Relaxed structures from a DFT study of an N vacancy near the interface of pseudomorphic Al0.25Ga0.75N on GaN(0001)

They can include metastable forms and reference structures, such as a clean host or a free molecule. Learned potentials proposed many of the starting structures, and made any amorphous part.

A periodic cell (Al40Ga280N319, charge +2, net moment 1 μB), relaxed in HSE06:
639
Lattice="12.7344 11.0283 0 -12.7344 11.0283 0 0 0 25.7721" pbc="T T T"
N 0.001 1.84 0.707
N -4.778 4.593 0.707
N -1.589 4.595 0.707
N 1.593 4.596 0.708
N 4.785 4.596 0.702
N -6.368 7.351 0.663
N -3.185 7.355 0.707
N -0.002 7.356 0.661
N 3.188 7.362 0.702
N -11.141 10.108 0.707
N -7.961 10.108 0.707
N -4.776 10.108 0.707
N -1.595 10.108 0.707
N 1.596 10.107 0.708
N 4.769 10.1 0.702
N 7.963 10.1 0.702
N 11.136 10.106 0.708
N -9.549 12.864 0.662
N -6.368 12.873 0.708
N -3.188 12.864 0.661
N -0.003 12.868 0.707
N 3.178 12.866 0.662
N 6.366 12.865 0.708
N 9.554 12.866 0.662
N -4.788 15.624 0.702
N -1.595 15.624 0.708
N 1.586 15.623 0.707
N 4.775 15.621 0.707
N -3.191 18.39 0.702
N 0 18.384 0.661
N 3.183 18.383 0.707
Ga 3.161 3.645 1.339
Ga -3.183 3.678 1.334
Ga -0.007 3.673 1.347
Ga -4.783 6.437 1.333
Ga -1.596 6.436 1.334
Ga 1.552 6.43 1.339
Ga -9.55 9.189 1.346
Ga -6.368 9.182 1.333
Ga -3.187 9.189 1.346
Ga -0.007 9.188 1.335
Ga -11.141 11.945 1.334
Ga -7.963 11.942 1.335
Ga -4.773 11.942 1.335
Ga -1.596 11.945 1.334
Ga 1.59 11.952 1.335
Ga 4.758 11.983 1.339
Ga 7.974 11.983 1.339
Ga 11.142 11.952 1.335
Ga -3.163 14.673 1.339
Ga 0.004 14.702 1.348
Ga 3.181 14.706 1.334
Ga 6.366 14.713 1.347
Ga -1.555 17.458 1.339
Ga 1.594 17.465 1.334
Ga 4.78 17.465 1.333
Ga 0.004 20.216 1.335
Ga 4.614 6.341 1.413
Ga 3.168 9.199 1.361
Ga 9.563 9.199 1.361
Ga 6.366 9.376 1.413
Ga -6.368 14.688 1.361
Ga -4.616 17.369 1.413
N -3.184 3.673 3.288
N 0.001 3.677 3.297
N 3.185 3.676 3.289
N -4.778 6.433 3.288
N -1.59 6.434 3.288
N 1.592 6.436 3.289
N 4.774 6.434 3.304
N -9.552 9.19 3.297
N -6.368 9.188 3.289
N -3.185 9.19 3.297
N -0.001 9.188 3.29
N 3.182 9.191 3.303
N 6.366 9.191 3.304
N 9.55 9.191 3.303
N -11.142 11.949 3.289
N -7.962 11.949 3.29
N -4.775 11.949 3.29
N -1.595 11.949 3.289
N 1.592 11.949 3.29
N 4.772 11.945 3.289
N 7.959 11.945 3.289
N 11.14 11.949 3.29
N -6.368 14.705 3.303
N -3.188 14.705 3.289
N -0.003 14.706 3.297
N 3.182 14.702 3.289
N 6.366 14.702 3.297
N -4.777 17.462 3.304
N -1.595 17.464 3.289
N 1.588 17.462 3.289
N 4.776 17.462 3.288
N -0.002 20.217 3.29
Ga 0.001 1.838 3.933
Ga -4.776 4.597 3.931
Ga -1.594 4.597 3.932
Ga 1.588 4.594 3.937
Ga -6.368 7.352 3.933
Ga -3.187 7.351 3.93
Ga -0.008 7.354 3.938
Ga 6.366 7.353 3.947
Ga -11.141 10.109 3.932
Ga -7.959 10.106 3.931
Ga -4.778 10.106 3.931
Ga -1.596 10.109 3.932
Ga 1.579 10.116 3.937
Ga 11.153 10.116 3.937
Ga -9.553 12.86 3.938
Ga -6.368 12.853 3.937
Ga -3.184 12.86 3.938
Ga -0.003 12.866 3.933
Ga 3.178 12.872 3.938
Ga 6.366 12.87 3.937
Ga 9.554 12.872 3.938
Ga -1.591 15.622 3.937
Ga 1.592 15.625 3.932
Ga 4.773 15.626 3.931
Ga 0.006 18.383 3.938
Ga 3.184 18.379 3.93
Ga 4.774 4.571 3.957
Ga 3.16 7.364 3.957
Ga 4.753 10.123 3.957
Ga 7.979 10.123 3.957
Ga -4.776 15.599 3.957
Ga -3.163 18.393 3.957
N -0.001 1.838 5.885
N -4.776 4.594 5.884
N -1.593 4.595 5.884
N 1.592 4.596 5.886
N 4.775 4.596 5.894
N -6.368 7.352 5.885
N -3.184 7.352 5.884
N 0 7.352 5.887
N 3.183 7.353 5.894
N 6.366 7.352 5.883
N -11.144 10.11 5.885
N -7.96 10.11 5.884
N -4.777 10.11 5.884
N -1.592 10.11 5.885
N 1.591 10.109 5.887
N 4.775 10.108 5.894
N 7.957 10.109 5.894
N 11.141 10.109 5.887
N -9.552 12.868 5.887
N -6.368 12.867 5.887
N -3.185 12.868 5.887
N -0.001 12.866 5.885
N 3.183 12.865 5.887
N 6.366 12.864 5.886
N 9.549 12.865 5.887
N -4.777 15.624 5.894
N -1.595 15.625 5.886
N 1.59 15.623 5.884
N 4.774 15.623 5.884
N -3.186 18.381 5.894
N -0.003 18.38 5.887
N 3.182 18.38 5.884
Ga -3.185 3.678 6.526
Ga -0.003 3.676 6.527
Ga 3.178 3.674 6.534
Ga -4.777 6.433 6.524
Ga -1.595 6.433 6.526
Ga 1.586 6.431 6.534
Ga 4.773 6.433 6.538
Ga -9.551 9.19 6.525
Ga -6.368 9.19 6.525
Ga -3.186 9.19 6.525
Ga -0.004 9.191 6.529
Ga 3.178 9.193 6.539
Ga 6.366 9.192 6.538
Ga 9.554 9.193 6.539
Ga -11.144 11.946 6.527
Ga -7.96 11.945 6.528
Ga -4.776 11.945 6.529
Ga -1.592 11.946 6.527
Ga 1.589 11.949 6.529
Ga 11.143 11.949 6.529
Ga 4.774 11.953 6.534
Ga 7.958 11.953 6.534
Ga -6.368 14.699 6.539
Ga -3.18 14.702 6.534
Ga 0 14.704 6.527
Ga 3.183 14.706 6.526
Ga 6.366 14.707 6.526
Ga -4.775 17.461 6.538
Ga -1.588 17.459 6.534
Ga 1.593 17.461 6.526
Ga 4.774 17.462 6.524
Ga 0.001 20.219 6.529
N -3.185 3.676 8.478
N -0.001 3.677 8.481
N 3.183 3.677 8.483
N -4.776 6.433 8.477
N -1.593 6.433 8.478
N 1.592 6.433 8.482
N 4.775 6.434 8.484
N -9.552 9.19 8.48
N -6.368 9.191 8.477
N -3.185 9.19 8.48
N -0.001 9.191 8.48
N 3.183 9.19 8.487
N 6.366 9.189 8.484
N 9.549 9.19 8.487
N -11.144 11.948 8.479
N -7.96 11.948 8.479
N -4.777 11.948 8.479
N -1.593 11.948 8.479
N 1.59 11.947 8.48
N 4.775 11.947 8.482
N 7.957 11.947 8.482
N 11.141 11.947 8.48
N -6.368 14.705 8.487
N -3.185 14.706 8.483
N -0.002 14.705 8.481
N 3.182 14.704 8.478
N 6.366 14.704 8.48
N -4.778 17.462 8.484
N -1.594 17.462 8.482
N 1.59 17.461 8.478
N 4.774 17.461 8.477
N -0.002 20.219 8.48
Ga -0.001 1.837 9.12
Ga -4.776 4.596 9.118
Ga -1.595 4.596 9.119
Ga 1.59 4.595 9.123
Ga 4.772 4.595 9.126
Ga -6.368 7.352 9.114
Ga -3.185 7.351 9.117
Ga -0.003 7.353 9.119
Ga 3.181 7.351 9.126
Ga 6.366 7.352 9.127
Ga -11.144 10.11 9.119
Ga -7.959 10.109 9.118
Ga -4.778 10.109 9.118
Ga -1.593 10.11 9.119
Ga 1.587 10.111 9.123
Ga 4.775 10.111 9.126
Ga 7.957 10.111 9.126
Ga 11.145 10.111 9.123
Ga -9.552 12.865 9.119
Ga -6.368 12.863 9.123
Ga -3.185 12.865 9.119
Ga -0.002 12.865 9.12
Ga 3.182 12.868 9.119
Ga 6.366 12.867 9.123
Ga 9.55 12.868 9.119
Ga -4.775 15.623 9.126
Ga -1.593 15.624 9.123
Ga 1.592 15.624 9.119
Ga 4.773 15.625 9.118
Ga -3.184 18.379 9.126
Ga 0 18.381 9.119
Ga 3.183 18.379 9.117
N -0.001 1.835 11.074
N -4.774 4.596 11.072
N -1.595 4.597 11.073
N 1.593 4.597 11.076
N 4.772 4.597 11.079
N -3.185 7.35 11.072
N 3.183 7.35 11.079
N -6.368 7.352 11.066
N -0.001 7.352 11.07
N 6.366 7.352 11.075
N -11.146 10.111 11.073
N -7.958 10.111 11.072
N -4.779 10.111 11.072
N -1.591 10.111 11.073
N 1.589 10.111 11.076
N 4.777 10.11 11.079
N 7.955 10.11 11.079
N 11.143 10.111 11.076
N -9.552 12.867 11.07
N -6.368 12.864 11.076
N -3.185 12.867 11.07
N -0.001 12.864 11.074
N 3.183 12.866 11.07
N 6.366 12.863 11.076
N 9.549 12.866 11.07
N -4.774 15.626 11.079
N -1.596 15.625 11.076
N 1.593 15.625 11.073
N 4.772 15.625 11.072
N -3.185 18.378 11.079
N -0.002 18.38 11.07
N 3.182 18.378 11.072
Ga -3.185 3.675 11.713
Ga -0.002 3.676 11.702
Ga 3.182 3.673 11.716
Ga -4.779 6.435 11.711
Ga -1.592 6.434 11.712
Ga 1.588 6.434 11.716
Ga 4.776 6.434 11.72
Ga -9.552 9.19 11.7
Ga -6.368 9.188 11.711
Ga -3.185 9.19 11.7
Ga -0.002 9.188 11.714
Ga 3.182 9.191 11.706
Ga 6.366 9.188 11.72
Ga 9.55 9.191 11.706
Ga -11.142 11.948 11.713
Ga -7.962 11.947 11.713
Ga -4.774 11.947 11.713
Ga -1.595 11.948 11.713
Ga 1.592 11.949 11.714
Ga 4.772 11.949 11.716
Ga 7.96 11.949 11.716
Ga 11.14 11.949 11.714
Ga -6.368 14.704 11.706
Ga -3.184 14.702 11.716
Ga 0 14.704 11.702
Ga 3.183 14.703 11.713
Ga 6.366 14.706 11.701
Ga -4.778 17.463 11.72
Ga -1.59 17.463 11.716
Ga 1.59 17.463 11.712
Ga 4.776 17.463 11.711
Ga 0 20.216 11.714
N -0.001 3.676 13.649
N -9.552 9.19 13.647
N -3.185 9.19 13.647
N -0.001 14.704 13.649
N 6.366 14.705 13.648
N -3.185 3.642 13.672
N 3.183 3.642 13.676
N -4.807 6.451 13.671
N -1.563 6.451 13.672
N 1.561 6.451 13.676
N 4.805 6.451 13.68
N -6.368 9.155 13.671
N -0.001 9.156 13.673
N 3.183 9.19 13.654
N 6.366 9.155 13.68
N 9.549 9.19 13.654
N -11.114 11.965 13.673
N -7.99 11.964 13.673
N -4.747 11.964 13.673
N -1.623 11.965 13.673
N 1.621 11.965 13.673
N 4.744 11.964 13.676
N 7.988 11.964 13.676
N 11.111 11.965 13.673
N -6.368 14.705 13.654
N -3.185 14.67 13.676
N 3.183 14.67 13.672
N -4.807 17.479 13.68
N -1.563 17.479 13.676
N 1.561 17.479 13.672
N 4.804 17.479 13.671
N -0.001 20.184 13.673
Ga -0.001 1.84 14.288
Ga -4.778 4.595 14.287
Ga -1.592 4.595 14.287
Ga 1.588 4.594 14.288
Ga 4.775 4.594 14.292
Al -6.368 7.352 14.272
Ga -3.185 7.354 14.286
Al -0.002 7.352 14.274
Ga 3.182 7.354 14.292
Al 6.366 7.352 14.281
Ga -11.141 10.108 14.287
Ga -7.961 10.107 14.287
Ga -4.775 10.107 14.287
Ga -1.596 10.108 14.287
Ga 1.591 10.109 14.289
Ga 4.773 10.109 14.292
Ga 7.959 10.109 14.292
Ga 11.141 10.109 14.289
Al -9.552 12.865 14.274
Ga -6.368 12.866 14.288
Al -3.185 12.865 14.274
Ga -0.002 12.868 14.288
Al 3.182 12.867 14.274
Ga 6.366 12.87 14.288
Al 9.55 12.867 14.274
Ga -4.778 15.622 14.292
Ga -1.59 15.622 14.288
Ga 1.59 15.623 14.287
Ga 4.776 15.623 14.287
Ga -3.184 18.382 14.292
Al 0 18.381 14.274
Ga 3.183 18.382 14.286
N -0.001 1.873 16.245
N -4.807 4.578 16.244
N -1.563 4.578 16.245
N 1.56 4.577 16.246
N -6.368 7.352 16.168
N -3.185 7.387 16.244
N -0.002 7.352 16.17
N 6.366 7.352 16.181
N -11.113 10.092 16.245
N -7.99 10.091 16.244
N -4.747 10.091 16.244
N -1.624 10.092 16.245
N 1.62 10.092 16.246
N 11.112 10.092 16.246
N -9.552 12.866 16.17
N -6.368 12.9 16.246
N -3.185 12.866 16.17
N -0.001 12.901 16.245
N 3.182 12.867 16.17
N 6.366 12.903 16.246
N 9.55 12.867 16.17
N -1.562 15.605 16.246
N 1.561 15.606 16.245
N 4.804 15.606 16.244
N 0 18.381 16.17
N 3.183 18.415 16.244
N 4.804 4.579 16.253
N 3.183 7.386 16.253
N 4.745 10.092 16.253
N 7.987 10.092 16.253
N -4.806 15.607 16.253
N -3.185 18.415 16.253
Ga -3.185 3.67 16.844
Al -0.003 3.676 16.841
Ga 3.18 3.665 16.843
Ga -4.784 6.438 16.844
Ga -1.588 6.437 16.844
Ga 1.58 6.436 16.843
Al -9.551 9.19 16.84
Ga -6.368 9.181 16.844
Al -3.185 9.19 16.84
Ga -0.003 9.182 16.844
Al 3.18 9.192 16.841
Al 9.552 9.192 16.841
Ga -7.968 11.949 16.844
Ga -4.769 11.949 16.844
Ga -11.137 11.95 16.844
Ga -1.6 11.95 16.844
Ga 1.597 11.953 16.845
Ga 4.767 11.956 16.843
Ga 7.965 11.956 16.843
Ga 11.135 11.953 16.844
Al -6.368 14.701 16.841
Ga -3.182 14.694 16.843
Al 0 14.704 16.841
Ga 3.183 14.698 16.844
Al 6.366 14.707 16.841
Ga -1.582 17.464 16.843
Ga 1.585 17.466 16.844
Ga 4.782 17.466 16.844
Ga 0.001 20.21 16.844
Ga 4.781 6.437 16.852
Ga 6.366 9.182 16.852
Ga -4.784 17.466 16.852
N -0.002 3.676 18.736
N -9.552 9.19 18.735
N -3.185 9.19 18.735
N 3.179 9.192 18.737
N 9.553 9.192 18.737
N -6.368 14.701 18.737
N 0 14.704 18.736
N 6.366 14.706 18.736
N -3.185 3.64 18.804
N 3.179 3.636 18.805
N -4.809 6.452 18.803
N -1.562 6.452 18.804
N 1.555 6.451 18.805
N 4.808 6.452 18.823
N -6.368 9.152 18.803
N -0.002 9.153 18.805
N 6.366 9.152 18.823
N -11.112 11.965 18.804
N -7.993 11.965 18.805
N -4.744 11.965 18.805
N -1.625 11.965 18.804
N 1.623 11.967 18.805
N 4.741 11.97 18.805
N 7.991 11.97 18.805
N 11.109 11.967 18.805
N -3.182 14.664 18.805
N 3.183 14.669 18.804
N -4.81 17.481 18.823
N -1.557 17.479 18.805
N 1.56 17.48 18.804
N 4.807 17.481 18.803
N 0 20.181 18.805
Ga 0 1.846 19.403
Ga -4.783 4.594 19.403
Ga -1.588 4.593 19.403
Ga 1.581 4.59 19.402
Ga 4.778 4.58 19.393
Al -6.368 7.352 19.403
Ga -3.187 7.36 19.403
Al -0.006 7.353 19.402
Ga 3.172 7.363 19.393
Al 6.366 7.352 19.415
Ga -11.135 10.105 19.403
Ga -7.966 10.103 19.403
Ga -4.771 10.103 19.403
Ga -1.602 10.105 19.403
Ga 1.591 10.109 19.402
Ga 4.76 10.114 19.393
Ga 7.972 10.114 19.393
Ga 11.141 10.109 19.402
Al -9.553 12.862 19.402
Ga -6.368 12.866 19.402
Al -3.184 12.862 19.402
Ga -0.002 12.874 19.403
Al 3.18 12.871 19.402
Ga 6.366 12.879 19.402
Al 9.552 12.871 19.402
Ga -4.78 15.609 19.393
Ga -1.583 15.618 19.402
Ga 1.585 15.621 19.403
Ga 4.781 15.622 19.403
Ga -3.174 18.391 19.393
Al 0.004 18.381 19.402
Ga 3.184 18.388 19.403
N -6.368 7.352 21.295
N -0.005 7.353 21.296
N 6.366 7.352 21.347
N -9.552 12.862 21.296
N -3.184 12.862 21.296
N 3.179 12.87 21.296
N 9.553 12.87 21.296
N 0.003 18.381 21.296
N 0 1.876 21.366
N -4.809 4.577 21.365
N -1.56 4.578 21.365
N 1.558 4.576 21.367
N 4.803 4.564 21.363
N -3.186 7.39 21.364
N 3.17 7.393 21.363
N -11.11 10.09 21.365
N -7.992 10.089 21.365
N -4.745 10.089 21.365
N -1.626 10.09 21.365
N 1.62 10.092 21.366
N 4.733 10.1 21.363
N 7.999 10.1 21.363
N 11.112 10.092 21.366
N -6.368 12.9 21.366
N -0.002 12.904 21.366
N 6.366 12.905 21.367
N -4.806 15.593 21.363
N -1.56 15.604 21.367
N 1.558 15.606 21.365
N 4.806 15.605 21.365
N -3.173 18.421 21.363
N 3.184 18.418 21.364
Ga 4.74 6.414 21.911
Ga 6.366 9.23 21.911
Ga -4.743 17.442 21.911
Ga -3.185 3.673 21.964
Al -0.004 3.675 21.966
Ga 3.173 3.656 21.962
Ga -4.785 6.439 21.964
Ga -1.591 6.438 21.964
Ga 1.568 6.434 21.962
Al -9.55 9.189 21.966
Ga -6.368 9.18 21.964
Al -3.186 9.189 21.966
Ga -0.006 9.183 21.963
Al 3.174 9.196 21.961
Al 9.558 9.196 21.961
Ga -11.138 11.948 21.964
Ga -7.968 11.946 21.963
Ga -4.769 11.946 21.963
Ga -1.599 11.948 21.964
Ga 1.595 11.955 21.963
Ga 4.762 11.967 21.962
Ga 7.97 11.967 21.962
Ga 11.137 11.955 21.963
Al -6.368 14.694 21.961
Ga -3.175 14.684 21.961
Al 0.002 14.703 21.965
Ga 3.182 14.701 21.964
Al 6.366 14.71 21.966
Ga -1.571 17.463 21.961
Ga 1.589 17.466 21.964
Ga 4.783 17.467 21.964
Ga 0.003 20.211 21.963
N -3.185 3.637 23.924
N 3.183 3.636 23.927
N -0.001 3.677 23.863
N 4.791 6.443 23.916
N -4.811 6.453 23.924
N -1.559 6.453 23.924
N 1.556 6.453 23.927
N -9.552 9.19 23.862
N -6.368 9.15 23.924
N -3.185 9.19 23.862
N -0.001 9.151 23.925
N 3.183 9.19 23.863
N 6.366 9.171 23.916
N 9.549 9.19 23.863
N -11.11 11.967 23.924
N -7.994 11.967 23.924
N -4.743 11.967 23.924
N -1.627 11.967 23.924
N 1.624 11.967 23.925
N 4.74 11.967 23.927
N 7.992 11.967 23.927
N 11.107 11.967 23.925
N -6.368 14.705 23.863
N -3.185 14.665 23.927
N -0.002 14.705 23.863
N 3.182 14.666 23.924
N 6.366 14.704 23.863
N -4.793 17.471 23.916
N -1.559 17.481 23.927
N 1.557 17.481 23.924
N 4.809 17.481 23.924
N -0.002 20.179 23.924
Al 6.366 7.353 24.125
Ga 0.001 1.843 24.524
Ga -4.781 4.596 24.524
Ga -1.59 4.594 24.524
Ga 1.581 4.59 24.523
Ga 4.777 4.574 24.512
Al -6.368 7.352 24.534
Ga -3.187 7.357 24.524
Al -0.008 7.354 24.531
Ga 3.166 7.365 24.512
Ga -11.136 10.106 24.524
Ga -7.964 10.103 24.524
Ga -4.773 10.103 24.524
Ga -1.601 10.106 24.524
Ga 1.585 10.112 24.523
Ga 4.755 10.118 24.512
Ga 7.977 10.118 24.512
Ga 11.147 10.112 24.523
Al -9.552 12.859 24.531
Ga -6.368 12.86 24.523
Al -3.184 12.859 24.531
Ga -0.003 12.871 24.524
Al 3.178 12.872 24.531
Ga 6.366 12.878 24.523
Al 9.554 12.872 24.531
Ga -4.779 15.603 24.512
Ga -1.584 15.618 24.523
Ga 1.588 15.623 24.524
Ga 4.778 15.624 24.524
Ga -3.168 18.393 24.512
Al 0.006 18.382 24.531
Ga 3.185 18.385 24.524
